Relaxed structures: P63/mcm Hf5Si3(10-11) on P63/mmc Ho(0001)

2 cells of Hf5Si3(10-11) on 12 of Ho(0001), with [11-2-3] along [5-4-10]; the film is strained by +0.5% and −2.3% in the plane and +0.7% along its normal. The learned potential PET-MAD placed the film on the substrate, for up to three pairs of terminations. DFT then relaxed up to 6 Å on each side of the interface, with the rest of the substrate held and the rest of the film rigid, and the same atoms of each slab alone.

The interface (60 Hf, 60 Ho and 36 Si atoms), relaxed in r2SCAN+rVV10:
156
Lattice="-1.7974 9.3393 0 -14.3788 0 0 0 0 40.32" pbc="T T F"
Ho -12.581 1.025 7.25
Ho -8.986 1.025 7.25
Ho -5.392 1.025 7.25
Ho -1.797 1.025 7.25
Ho -14.378 4.138 7.25
Ho -10.784 4.138 7.25
Ho -7.189 4.138 7.25
Ho -3.594 4.138 7.25
Ho -12.581 7.251 7.25
Ho -8.986 7.251 7.25
Ho -5.392 7.251 7.25
Ho -1.797 7.251 7.25
Ho -14.378 2.072 10.007
Ho -10.783 2.072 10.007
Ho -7.189 2.072 10.007
Ho -3.594 2.072 10.007
Ho -12.581 5.186 10.007
Ho -8.986 5.186 10.007
Ho -5.391 5.186 10.007
Ho -1.797 5.186 10.007
Ho -14.378 8.299 10.007
Ho -10.784 8.299 10.007
Ho -7.189 8.299 10.007
Ho -3.594 8.299 10.007
Ho -12.581 1.038 12.88
Ho -8.987 1.038 12.88
Ho -5.392 1.038 12.88
Ho -1.797 1.038 12.88
Ho -14.379 4.151 12.88
Ho -10.784 4.151 12.88
Ho -7.189 4.151 12.88
Ho -3.595 4.151 12.88
Ho -12.581 7.264 12.88
Ho -8.987 7.264 12.88
Ho -5.392 7.264 12.88
Ho -1.797 7.264 12.88
Ho -10.717 8.262 15.448
Ho -14.398 8.36 15.538
Ho -10.855 2.03 15.622
Ho -12.548 5.058 15.573
Ho -1.659 5.248 15.647
Ho -5.434 5.307 15.57
Ho -3.55 8.335 15.563
Ho -7.109 2.198 15.65
Ho -8.97 5.177 15.791
Ho -7.356 8.36 15.75
Ho -3.606 1.965 15.924
Ho -14.446 2.08 15.902
Ho -12.542 7.257 17.781
Ho -9.026 0.921 18.075
Ho -3.562 4.6 18.08
Ho -5.331 7.842 18.276
Ho -10.574 4.07 18.582
Ho -1.89 7.449 18.555
Ho -12.492 0.742 18.76
Ho -5.761 0.833 18.983
Ho -9.171 7.132 18.998
Ho -6.88 4.413 19.051
Ho -13.971 4.596 19.057
Ho -1.637 1.693 19.203
Si -2.047 4.643 20.477
Hf -4.249 2.906 20.631
Hf -12.219 7.606 20.635
Si -10.059 9.314 20.581
Hf -4.177 6.404 20.693
Hf -10.417 1.783 20.754
Si -6.806 7.172 20.773
Si -13.046 2.542 20.947
Hf -7.33 2.276 21.593
Hf -15.32 6.871 21.615
Hf -5.257 9.295 21.554
Hf -11.595 4.679 21.705
Hf -0.35 0.611 21.934
Hf -8.503 5.303 21.885
Si -5.866 4.483 22.005
Si -13.891 9.146 21.969
Si -2.405 2.246 22.583
Hf -14.61 3.917 22.57
Hf -8.26 8.621 22.559
Si -10.459 6.955 22.673
Hf -9.537 0.275 22.933
Hf -3.252 4.916 22.918
Si -9.62 3.043 23.018
Si -3.309 7.676 22.971
Hf -5.779 6.756 23.532
Hf -12.065 2.079 23.598
Hf -4.846 2.13 23.664
Hf -12.929 6.815 23.668
Si -7.282 1.215 24.269
Hf -7.403 4.019 24.283
Si -15.376 5.866 24.264
Hf -15.468 8.668 24.261
Si -14.494 1.91 24.639
Si -8.211 6.606 24.604
Hf -2.34 0.257 24.68
Hf -10.429 4.936 24.711
Hf -2.276 3.536 25.058
Si -4.835 4.503 25.143
Hf -10.354 8.23 25.077
Si -12.909 9.167 25.164
Hf -9.529 1.935 25.749
Hf -13.513 4.212 25.748
Hf -3.245 6.609 25.727
Hf -7.222 8.881 25.753
Si -3.856 1.666 26.366
Si -11.944 6.335 26.366
Hf -6.409 2.619 26.473
Hf -14.497 7.288 26.473
Hf -12.625 1.21 26.843
Si -8.58 4.226 26.828
Hf -6.334 5.879 26.843
Si -2.29 8.896 26.828
Hf -1.288 2.171 27.19
Hf -9.376 6.841 27.19
Si -7.664 0.274 27.282
Si -1.373 4.944 27.282
Hf -3.822 3.998 27.889
Hf -11 4.064 27.916
Hf -11.91 8.668 27.889
Hf -4.709 8.734 27.916
Si -13.434 3.136 28.526
Si -7.143 7.805 28.526
Hf -5.412 1.203 28.59
Hf -13.5 5.873 28.59
Hf -8.495 2.216 28.892
Hf -2.204 6.886 28.892
Si -6.256 3.809 29.026
Si -14.344 8.479 29.026
Hf -0.287 0.794 29.385
Si -2.869 1.719 29.418
Hf -8.375 5.464 29.385
Si -10.957 6.388 29.418
Hf -11.557 1.492 29.92
Hf -5.266 6.162 29.92
Hf -1.296 3.837 30.001
Hf -9.384 8.507 30.001
Si -9.989 3.581 30.602
Si -3.698 8.25 30.602
Hf -12.558 4.517 30.888
Hf -6.268 9.187 30.888
Si -6.647 1.532 31.011
Hf -4.406 3.152 31.045
Si -14.735 6.202 31.011
Hf -12.494 7.822 31.045
Si -13.636 2.078 31.688
Hf -7.53 3.969 31.733
Si -7.345 6.748 31.688
Hf -15.618 8.639 31.733
Hf -9.146 1.156 31.85
Hf -2.855 5.826 31.85
Hf -1.917 1.315 31.966
Hf -10.005 5.985 31.966
Si -11.587 0.458 32.589
Si -5.296 5.128 32.589
Hf -11.139 3.046 32.9
Hf -4.848 7.716 32.9

The strained slab of P63/mcm Hf5Si3(10-11) alone (60 Hf and 36 Si atoms), relaxed in r2SCAN+rVV10:
96
Lattice="-1.7974 9.3393 0 -14.3788 0 0 0 0 25.6" pbc="T T F"
Si -8.391 0.196 6.511
Si -2.1 4.866 6.511
Hf -10.576 1.735 6.829
Hf -3.951 3.021 6.828
Hf -4.286 6.404 6.829
Hf -12.04 7.691 6.827
Si -13.037 2.619 7.047
Si -6.746 7.289 7.047
Hf -7.336 2.24 7.796
Hf -15.423 6.909 7.796
Hf -11.597 4.649 7.891
Hf -5.306 9.319 7.891
Hf -0.341 0.724 8.041
Hf -8.429 5.394 8.041
Si -5.815 4.439 8.116
Si -13.903 9.109 8.116
Hf -14.707 3.963 8.567
Hf -8.416 8.633 8.568
Si -2.402 2.238 8.851
Si -10.49 6.908 8.85
Si -9.644 3.062 9.045
Si -3.353 7.732 9.045
Hf -9.565 0.274 9.055
Hf -3.274 4.943 9.055
Hf -12.065 2.085 9.71
Hf -5.775 6.754 9.71
Hf -4.868 2.16 9.788
Hf -12.956 6.829 9.788
Si -7.297 1.203 10.375
Hf -7.41 4.017 10.387
Si -15.385 5.872 10.375
Hf -15.498 8.687 10.387
Si -14.547 1.958 10.692
Si -8.256 6.627 10.692
Hf -2.353 0.253 10.836
Hf -10.441 4.923 10.835
Hf -2.297 3.576 11.224
Hf -10.385 8.246 11.224
Si -4.848 4.513 11.267
Si -12.936 9.183 11.267
Hf -9.535 1.936 11.883
Hf -13.52 4.222 11.863
Hf -3.244 6.606 11.883
Hf -7.229 8.892 11.863
Si -3.861 1.675 12.491
Si -11.949 6.345 12.491
Hf -6.415 2.628 12.598
Hf -14.502 7.298 12.598
Hf -12.63 1.219 12.967
Si -8.585 4.236 12.953
Hf -6.34 5.888 12.967
Si -2.295 8.905 12.953
Hf -1.293 2.181 13.315
Hf -9.381 6.85 13.315
Si -7.669 0.283 13.407
Si -1.378 4.953 13.407
Hf -3.827 4.008 14.014
Hf -11.005 4.073 14.04
Hf -11.915 8.677 14.014
Hf -4.714 8.743 14.04
Hf -5.417 1.212 14.715
Si -13.439 3.145 14.651
Hf -13.505 5.882 14.715
Si -7.148 7.814 14.651
Hf -8.5 2.225 15.017
Hf -2.209 6.895 15.017
Si -6.261 3.819 15.151
Si -14.349 8.488 15.151
Hf -0.292 0.803 15.51
Si -2.874 1.728 15.543
Hf -8.38 5.473 15.51
Si -10.962 6.398 15.543
Hf -11.562 1.501 16.045
Hf -5.271 6.171 16.045
Hf -1.301 3.846 16.126
Hf -9.389 8.516 16.126
Si -9.994 3.59 16.727
Si -3.704 8.259 16.727
Hf -12.563 4.526 17.012
Hf -6.273 9.196 17.012
Si -6.652 1.541 17.136
Si -14.74 6.211 17.136
Hf -4.411 3.161 17.169
Hf -12.499 7.831 17.169
Si -13.641 2.087 17.813
Si -7.35 6.757 17.813
Hf -7.535 3.978 17.858
Hf -15.623 8.648 17.858
Hf -9.151 1.165 17.975
Hf -2.86 5.835 17.975
Hf -1.922 1.324 18.091
Hf -10.01 5.994 18.091
Si -11.592 0.467 18.714
Si -5.301 5.137 18.714
Hf -11.144 3.055 19.024
Hf -4.853 7.725 19.024

The interface (60 Hf, 60 Ho and 36 Si atoms), relaxed in r2SCAN+rVV10:
156
Lattice="-1.7974 9.3393 0 -14.3788 0 0 0 0 40.32" pbc="T T F"
Ho -12.581 1.025 7.355
Ho -8.986 1.025 7.355
Ho -5.392 1.025 7.355
Ho -1.797 1.025 7.355
Ho -14.378 4.138 7.355
Ho -10.784 4.138 7.355
Ho -7.189 4.138 7.355
Ho -3.594 4.138 7.355
Ho -12.581 7.251 7.355
Ho -8.986 7.251 7.355
Ho -5.392 7.251 7.355
Ho -1.797 7.251 7.355
Ho -14.378 2.072 10.112
Ho -10.783 2.072 10.112
Ho -7.189 2.072 10.112
Ho -3.594 2.072 10.112
Ho -12.581 5.186 10.112
Ho -8.986 5.186 10.112
Ho -5.391 5.186 10.112
Ho -1.797 5.186 10.112
Ho -14.378 8.299 10.112
Ho -10.784 8.299 10.112
Ho -7.189 8.299 10.112
Ho -3.594 8.299 10.112
Ho -12.581 1.038 12.985
Ho -8.987 1.038 12.985
Ho -5.392 1.038 12.985
Ho -1.797 1.038 12.985
Ho -14.379 4.151 12.985
Ho -10.784 4.151 12.985
Ho -7.189 4.151 12.985
Ho -3.595 4.151 12.985
Ho -12.581 7.264 12.985
Ho -8.987 7.264 12.985
Ho -5.392 7.264 12.985
Ho -1.797 7.264 12.985
Ho -3.669 8.396 15.565
Ho -10.726 1.951 15.665
Ho -3.596 2.174 15.666
Ho -1.754 5.127 15.748
Ho -12.649 5.166 15.714
Ho -10.731 8.241 15.699
Ho -7.232 2.178 15.81
Ho -5.29 5.285 15.818
Ho -14.294 8.354 15.824
Ho -14.162 2.103 15.881
Ho -9.078 5.268 15.868
Ho -7.246 8.3 15.948
Ho -2.111 7.359 18.085
Ho -1.808 1.14 18.217
Ho -11.017 3.7 18.305
Ho -5.256 1.243 18.363
Ho -8.895 0.72 18.504
Ho -7.131 4.488 18.491
Ho -3.497 4.217 18.679
Ho -12.256 6.936 18.73
Ho -5.252 7.415 18.834
Ho -12.554 0.788 19.066
Ho -14.511 4.058 19.109
Ho -8.43 7.481 19.704
Hf -7.264 2.489 20.549
Hf -15.068 7.122 20.491
Si -9.918 1.846 20.85
Si -3.328 6.344 20.794
Hf -9.91 4.565 20.875
Hf -3.547 9.138 20.871
Si -2.471 2.487 21.049
Si -10.682 7.113 21.332
Hf -4.71 0.675 21.385
Hf -4.806 4.054 21.468
Si -7.316 5.118 21.474
Hf -12.841 5.37 21.49
Hf -12.77 8.776 21.532
Si -13.513 0.278 21.774
Hf -5.608 7.113 22.343
Hf -7.84 0.083 22.387
Hf -1.519 4.737 22.382
Hf -11.982 2.452 22.479
Si -6.211 2.134 23.032
Hf -8.788 3.177 23.054
Si -14.299 6.864 23.098
Hf -2.505 7.785 23.069
Si -2.863 0.032 23.444
Hf -0.639 1.756 23.384
Hf -8.72 6.425 23.399
Si -10.961 4.759 23.457
Hf -3.631 2.679 23.69
Si -10.077 0.822 23.848
Si -3.771 5.437 23.814
Hf -11.742 7.403 23.816
Hf -6.214 4.544 24.385
Hf -14.29 9.228 24.504
Hf -7.086 9.253 24.529
Hf -13.374 4.572 24.574
Si -1.449 3.659 25.113
Si -9.515 8.328 25.132
Hf -7.84 1.764 25.213
Hf -1.558 6.427 25.23
Hf -4.587 7.368 25.539
Hf -10.851 2.739 25.559
Si -8.597 4.402 25.554
Si -2.336 9.058 25.564
Hf -2.702 1.327 25.914
Hf -10.778 5.995 25.938
Si -5.252 2.278 26.035
Si -13.34 6.948 26.035
Hf -3.669 4.383 26.629
Hf -11.757 9.052 26.629
Hf -13.964 2.013 26.656
Hf -7.673 6.682 26.656
Si -12.384 4.119 27.247
Si -6.093 8.788 27.247
Hf -6.849 0.402 27.354
Hf -14.937 5.072 27.354
Si -9.021 2.003 27.698
Hf -6.771 3.662 27.731
Si -2.731 6.673 27.698
Hf -14.859 8.332 27.731
Hf -9.803 4.626 28.06
Hf -3.512 9.296 28.06
Si -1.815 2.727 28.156
Si -9.902 7.396 28.156
Hf -11.441 1.811 28.801
Hf -4.261 1.796 28.76
Hf -12.349 6.466 28.76
Hf -5.15 6.48 28.801
Si -13.867 0.897 29.47
Hf -13.938 3.644 29.473
Si -7.576 5.567 29.47
Hf -7.648 8.313 29.473
Si -6.677 1.596 29.871
Hf -2.652 4.64 29.866
Si -14.765 6.265 29.871
Hf -10.741 9.309 29.866
Hf -8.821 3.207 30.172
Hf -2.53 7.877 30.172
Si -11.393 4.145 30.277
Si -5.102 8.815 30.277
Hf -1.756 1.639 30.904
Hf -5.707 3.893 30.883
Hf -9.844 6.308 30.904
Hf -13.795 8.563 30.883
Si -10.443 1.444 31.541
Si -4.152 6.113 31.541
Hf -12.978 2.314 31.841
Hf -6.688 6.984 31.841
Hf -4.809 0.908 31.876
Si -15.131 3.999 31.893
Hf -12.897 5.578 31.876
Si -8.84 8.669 31.893
Hf -7.787 1.873 32.414
Si -7.921 4.606 32.358
Hf -1.496 6.542 32.414
Si -16.009 9.275 32.358
Hf -10.426 3.849 32.806
Hf -4.135 8.519 32.806

The strained slab of P63/mcm Hf5Si3(10-11) alone (60 Hf and 36 Si atoms), relaxed in r2SCAN+rVV10:
96
Lattice="-1.7974 9.3393 0 -14.3788 0 0 0 0 25.6" pbc="T T F"
Hf -7.157 2.548 6.63
Hf -15.245 7.218 6.63
Si -9.661 1.787 7.041
Hf -9.779 4.548 7.002
Si -3.37 6.457 7.041
Hf -3.489 9.217 7.002
Si -2.468 2.385 7.466
Si -10.556 7.055 7.466
Hf -4.695 0.794 7.572
Hf -4.608 4.107 7.599
Hf -12.783 5.464 7.572
Hf -12.696 8.776 7.599
Si -13.439 0.281 7.888
Si -7.148 4.95 7.888
Hf -7.763 0.087 8.508
Hf -11.866 2.478 8.546
Hf -1.472 4.756 8.508
Hf -5.575 7.148 8.546
Si -6.198 2.249 9.156
Hf -8.77 3.179 9.248
Si -14.286 6.919 9.156
Hf -2.479 7.848 9.248
Si -2.824 0.141 9.53
Hf -0.545 1.768 9.546
Si -10.912 4.811 9.53
Hf -8.633 6.437 9.546
Hf -3.632 2.738 9.935
Hf -11.72 7.407 9.935
Si -10.009 0.822 9.952
Si -3.719 5.492 9.952
Hf -6.145 4.584 10.63
Hf -14.233 9.253 10.63
Hf -13.324 4.591 10.671
Hf -7.034 9.261 10.671
Si -1.387 3.669 11.27
Si -9.475 8.339 11.27
Hf -7.784 1.772 11.366
Hf -1.493 6.441 11.366
Hf -10.82 2.72 11.702
Si -8.557 4.397 11.732
Hf -4.529 7.39 11.702
Si -2.267 9.067 11.732
Hf -2.647 1.327 12.064
Hf -10.735 5.997 12.064
Si -5.202 2.285 12.184
Si -13.291 6.955 12.184
Hf -13.915 2.02 12.804
Hf -3.62 4.39 12.778
Hf -7.624 6.69 12.804
Hf -11.708 9.059 12.778
Si -12.335 4.126 13.395
Si -6.044 8.796 13.395
Hf -6.8 0.409 13.502
Hf -14.888 5.079 13.502
Si -8.972 2.01 13.847
Si -2.682 6.68 13.847
Hf -6.722 3.669 13.88
Hf -14.81 8.339 13.88
Hf -9.754 4.633 14.208
Hf -3.463 9.303 14.208
Si -1.766 2.734 14.305
Si -9.854 7.404 14.305
Hf -11.392 1.818 14.95
Hf -4.212 1.804 14.908
Hf -12.3 6.473 14.908
Hf -5.101 6.488 14.95
Si -13.818 0.904 15.619
Hf -13.889 3.651 15.622
Si -7.527 5.574 15.619
Hf -7.599 8.321 15.622
Si -6.628 1.603 16.019
Hf -2.603 4.647 16.015
Si -14.716 6.273 16.019
Hf -10.692 9.317 16.015
Hf -8.772 3.215 16.321
Hf -2.482 7.884 16.321
Si -11.344 4.152 16.426
Si -5.053 8.822 16.426
Hf -5.658 3.901 17.032
Hf -13.746 8.57 17.032
Hf -1.707 1.646 17.052
Hf -9.795 6.316 17.052
Si -10.394 1.451 17.69
Si -4.103 6.121 17.69
Hf -4.76 0.916 18.024
Hf -12.929 2.321 17.99
Si -15.082 4.007 18.041
Hf -12.848 5.585 18.024
Hf -6.638 6.991 17.99
Si -8.791 8.676 18.041
Si -7.872 4.613 18.507
Si -15.96 9.283 18.507
Hf -7.738 1.88 18.562
Hf -1.447 6.55 18.562
Hf -10.377 3.857 18.954
Hf -4.086 8.526 18.954

The interface (60 Hf, 60 Ho and 36 Si atoms), relaxed in r2SCAN+rVV10:
156
Lattice="-1.7974 9.3393 0 -14.3788 0 0 0 0 40.32" pbc="T T F"
Ho -12.581 1.025 7.385
Ho -8.986 1.025 7.385
Ho -5.392 1.025 7.385
Ho -1.797 1.025 7.385
Ho -14.378 4.138 7.385
Ho -10.784 4.138 7.385
Ho -7.189 4.138 7.385
Ho -3.594 4.138 7.385
Ho -12.581 7.251 7.385
Ho -8.986 7.251 7.385
Ho -5.392 7.251 7.385
Ho -1.797 7.251 7.385
Ho -14.378 2.072 10.142
Ho -10.783 2.072 10.142
Ho -7.189 2.072 10.142
Ho -3.594 2.072 10.142
Ho -12.581 5.186 10.142
Ho -8.986 5.186 10.142
Ho -5.391 5.186 10.142
Ho -1.797 5.186 10.142
Ho -14.378 8.299 10.142
Ho -10.784 8.299 10.142
Ho -7.189 8.299 10.142
Ho -3.594 8.299 10.142
Ho -12.581 1.038 13.015
Ho -8.987 1.038 13.015
Ho -5.392 1.038 13.015
Ho -1.797 1.038 13.015
Ho -14.379 4.151 13.015
Ho -10.784 4.151 13.015
Ho -7.189 4.151 13.015
Ho -3.595 4.151 13.015
Ho -12.581 7.264 13.015
Ho -8.987 7.264 13.015
Ho -5.392 7.264 13.015
Ho -1.797 7.264 13.015
Ho -1.754 5.215 15.645
Ho -10.767 8.203 15.576
Ho -7.162 2.15 15.693
Ho -14.31 8.23 15.734
Ho -3.444 8.403 15.692
Ho -10.771 1.914 15.836
Ho -12.619 5.092 15.817
Ho -3.679 1.953 15.854
Ho -9.041 5.216 15.92
Ho -5.382 5.304 15.886
Ho -14.418 2.165 15.964
Ho -7.382 8.348 15.99
Ho -3.339 4.122 18.239
Ho -8.552 0.752 18.321
Ho -5.182 7.823 18.34
Ho -10.841 3.794 18.393
Ho -12.899 0.622 18.613
Ho -11.904 7.018 18.59
Ho -1.928 7.099 18.563
Ho -7.165 3.945 18.691
Ho -1.911 1.463 18.879
Ho -5.359 0.916 19.143
Ho -14.118 4.208 19.301
Ho -8.4 6.975 19.636
Hf -10.691 1.388 20.33
Hf -4.576 5.916 20.316
Si -4.948 3.315 20.582
Si -13.208 8.194 20.683
Hf -9.672 4.286 21.182
Hf -3.379 8.745 21.17
Hf -2.459 4.033 21.287
Hf -10.628 8.747 21.321
Si -13.385 0.332 21.538
Hf -7.222 2.179 21.461
Si -7.103 5.032 21.523
Hf -15.261 6.818 21.545
Si -8.065 9.045 22.047
Hf -12.136 6.064 22.056
Hf -4.018 1.36 22.156
Si -14.367 4.415 22.239
Hf -12.212 2.781 22.274
Hf -5.917 7.436 22.307
Si -3.363 6.444 22.637
Si -9.65 1.845 22.672
Hf -0.911 2.032 23.146
Hf -4.965 4.386 23.216
Hf -8.996 6.729 23.177
Hf -13.039 9.074 23.279
Hf -8.017 3.684 23.831
Si -10.603 4.635 23.756
Hf -1.734 8.339 23.83
Si -4.303 9.271 23.773
Si -5.878 2.058 24.198
Si -13.976 6.688 24.156
Hf -8.102 0.437 24.28
Hf -1.848 5.092 24.318
Hf -13.127 4.102 24.604
Hf -6.857 8.783 24.574
Si -13.075 1.37 24.675
Si -6.779 6.037 24.682
Hf -3.447 2.243 25.293
Hf -10.635 2.3 25.278
Hf -11.545 6.918 25.287
Hf -4.342 6.943 25.28
Si -0.994 3.146 25.903
Si -9.088 7.827 25.898
Hf -0.924 0.39 26.009
Hf -9.012 5.06 26.009
Si -8.219 2.444 26.371
Hf -5.971 4.096 26.356
Si -1.928 7.113 26.371
Hf -14.059 8.766 26.356
Hf -6.045 0.837 26.728
Hf -14.133 5.507 26.728
Si -11.583 4.552 26.835
Si -5.292 9.222 26.835
Hf -13.165 2.447 27.429
Hf -6.875 7.117 27.429
Hf -9.161 0.148 27.455
Hf -2.87 4.817 27.455
Si -4.467 2.725 28.035
Si -12.555 7.394 28.035
Hf -1.907 1.794 28.098
Hf -9.995 6.464 28.098
Hf -10.05 3.139 28.473
Hf -3.76 7.809 28.473
Si -14.154 0.159 28.591
Si -7.863 4.829 28.591
Hf -7.03 2.236 28.935
Si -15.011 4.095 28.939
Hf -15.119 6.905 28.935
Si -8.72 8.764 28.939
Hf -4.495 0.389 29.526
Hf -12.583 5.059 29.526
Hf -11.679 0.334 29.55
Hf -5.388 5.003 29.55
Si -9.258 1.297 30.26
Hf -2.906 3.188 30.256
Si -2.967 5.967 30.26
Hf -10.994 7.858 30.256
Si -2.029 0.467 30.464
Si -10.117 5.137 30.464
Hf -14.291 2.173 30.712
Hf -8 6.842 30.712
Si -5.447 2.723 31.235
Si -13.535 7.392 31.235
Hf -8.122 3.572 31.304
Hf -1.832 8.242 31.304
Hf -11.282 2.855 31.374
Hf -4.991 7.525 31.374
Hf -6.95 0.492 31.546
Hf -15.039 5.161 31.546
Si -12.648 0.749 32.207
Si -6.357 5.418 32.207
Hf -10.117 0.04 32.485
Hf -3.597 1.237 32.477
Hf -3.826 4.71 32.485
Hf -11.685 5.907 32.477
Si -1.708 3.079 32.75
Si -9.796 7.749 32.75

The strained slab of P63/mcm Hf5Si3(10-11) alone (60 Hf and 36 Si atoms), relaxed in r2SCAN+rVV10:
96
Lattice="-1.7974 9.3393 0 -14.3788 0 0 0 0 25.6" pbc="T T F"
Hf -10.789 1.274 6.551
Hf -4.504 5.942 6.551
Si -4.951 3.368 6.904
Si -13.041 8.04 6.907
Hf -9.658 4.208 7.541
Hf -3.367 8.878 7.542
Hf -2.511 4.074 7.642
Hf -10.599 8.743 7.643
Si -13.271 0.275 7.734
Si -6.984 4.948 7.736
Hf -7.153 2.178 7.803
Hf -15.241 6.846 7.804
Hf -4.066 1.357 8.411
Si -14.36 4.386 8.412
Hf -12.155 6.027 8.411
Si -8.07 9.057 8.414
Hf -12.211 2.716 8.603
Hf -5.92 7.388 8.604
Si -9.641 1.792 8.87
Si -3.351 6.461 8.869
Hf -0.946 2.051 9.444
Hf -9.033 6.72 9.444
Hf -4.917 4.391 9.539
Hf -13.005 9.061 9.542
Hf -8.026 3.694 10.095
Si -10.603 4.61 10.058
Hf -1.735 8.364 10.094
Si -4.312 9.28 10.058
Si -5.894 2.028 10.447
Si -13.982 6.698 10.448
Hf -8.136 0.435 10.581
Hf -1.845 5.104 10.58
Hf -13.143 4.098 10.869
Hf -6.853 8.768 10.869
Si -13.082 1.366 10.952
Si -6.791 6.036 10.951
Hf -3.47 2.236 11.589
Hf -10.643 2.279 11.565
Hf -11.558 6.906 11.588
Hf -4.352 6.948 11.564
Si -1.008 3.151 12.172
Si -9.096 7.82 12.172
Hf -0.932 0.388 12.286
Hf -9.02 5.058 12.286
Si -8.227 2.442 12.648
Hf -5.979 4.094 12.633
Si -1.936 7.112 12.648
Hf -14.067 8.764 12.633
Hf -6.054 0.835 13.004
Hf -14.142 5.505 13.004
Si -11.591 4.55 13.111
Si -5.3 9.22 13.111
Hf -9.169 0.146 13.732
Hf -13.174 2.446 13.705
Hf -2.879 4.815 13.732
Hf -6.883 7.115 13.705
Si -4.475 2.723 14.312
Si -12.563 7.393 14.312
Hf -1.916 1.792 14.374
Hf -10.004 6.462 14.374
Hf -10.059 3.138 14.75
Hf -3.768 7.807 14.75
Si -14.163 0.158 14.867
Si -7.872 4.827 14.867
Hf -7.039 2.234 15.211
Si -15.019 4.093 15.215
Hf -15.127 6.903 15.211
Si -8.728 8.762 15.215
Hf -11.687 0.332 15.827
Hf -4.503 0.388 15.803
Hf -5.397 5.002 15.827
Hf -12.591 5.057 15.803
Si -9.266 1.296 16.537
Hf -2.914 3.186 16.532
Si -2.976 5.965 16.537
Hf -11.002 7.856 16.532
Si -2.037 0.465 16.74
Si -10.125 5.135 16.74
Hf -14.3 2.171 16.988
Hf -8.009 6.841 16.988
Si -5.456 2.721 17.512
Si -13.543 7.391 17.512
Hf -8.131 3.57 17.581
Hf -1.84 8.24 17.581
Hf -11.29 2.853 17.65
Hf -4.999 7.523 17.65
Hf -6.959 0.49 17.823
Hf -15.047 5.16 17.823
Si -12.656 0.747 18.484
Si -6.366 5.416 18.484
Hf -10.125 0.039 18.761
Hf -3.606 1.236 18.754
Hf -3.835 4.708 18.761
Hf -11.694 5.905 18.754
Si -1.717 3.077 19.026
Si -9.805 7.747 19.026
